Relaxed surfaces of La2CuAl3 (P6/mmm)

Miller indices refer to the conventional cell with roughly a = 8.8 Å, c = 4.3 Å. A slab's termination, or an adsorbate's site, needn't be the most stable one. Unless it was free, the lattice is the bulk crystal's, which may come from another functional.

A (0001) slab (18 Al, 6 Cu and 12 La atoms, net moment 4.4 μB), relaxed in r2SCAN with the first 12 atoms held:
36
Lattice="9.1343 0 0 -4.5672 7.9106 0 0 0 25.5632" pbc="T T F"
La 0 0 11.789
La 4.567 0 11.789
La -2.284 3.955 11.789
La 2.284 3.955 11.789
Al 2.331 1.346 13.774
Al 6.803 1.346 13.774
Cu 4.567 2.637 13.774
Al 0 2.692 13.774
Al 4.567 5.219 13.774
Cu 0 5.274 13.774
Al -2.236 6.565 13.774
Al 2.236 6.565 13.774
La 0 0 7.77
La 4.567 0 7.862
La -2.284 3.955 7.862
La 2.284 3.955 7.862
Cu 4.567 2.637 9.552
Cu 0 5.274 9.552
Al 2.311 1.334 9.682
Al 6.823 1.334 9.682
Al 0 2.669 9.682
Al 4.567 5.242 9.682
Al -2.256 6.576 9.682
Al 2.256 6.576 9.682
La 4.567 0 15.739
La -2.284 3.955 15.739
La 2.284 3.955 15.739
La 0 0 15.789
Cu 4.567 2.637 17.394
Cu 0 5.274 17.394
Al 2.364 1.365 17.46
Al 6.77 1.365 17.46
Al 0 2.73 17.46
Al 4.567 5.18 17.46
Al -2.203 6.545 17.46
Al 2.203 6.545 17.46

A (10-11) slab (18 Al, 6 Cu and 12 La atoms, net moment 1.5 μB), relaxed in r2SCAN with the first 16 atoms held:
36
Lattice="9.1343 0 0 4.5672 8.8505 0 0 0 25.7164" pbc="T T F"
Al 4.567 7.335 10.801
Cu 9.134 7.384 10.776
La 4.567 1.78 11.368
La 9.134 1.78 11.368
Al 9.134 5.076 11.934
Cu 4.567 5.027 11.959
Al 2.331 3.873 12.538
Al 6.803 3.873 12.538
La 6.851 7.095 13.142
La 11.418 7.095 13.142
Al 2.331 1.467 13.745
Al 6.803 1.467 13.745
Cu 4.567 0.313 14.324
Al 9.134 0.264 14.349
La 4.567 3.56 14.915
La 9.134 3.56 14.915
La 4.567 8.813 7.901
La 9.134 8.82 8.011
Al 9.134 3.336 8.573
Cu 4.567 2.941 8.776
Al 2.254 2.03 8.961
Al 6.881 2.03 8.961
La 6.764 5.227 9.537
La 11.505 5.227 9.537
Al 6.864 8.466 10.105
Al 11.405 8.466 10.105
Al 9.134 6.706 15.242
Cu 4.567 6.723 15.354
Al 6.781 5.442 15.794
Al 11.488 5.442 15.794
La 6.849 8.684 16.599
La 11.42 8.684 16.599
Al 2.286 2.919 16.933
Al 6.848 2.919 16.933
Cu 4.567 1.995 17.223
Al 9.134 1.685 17.421
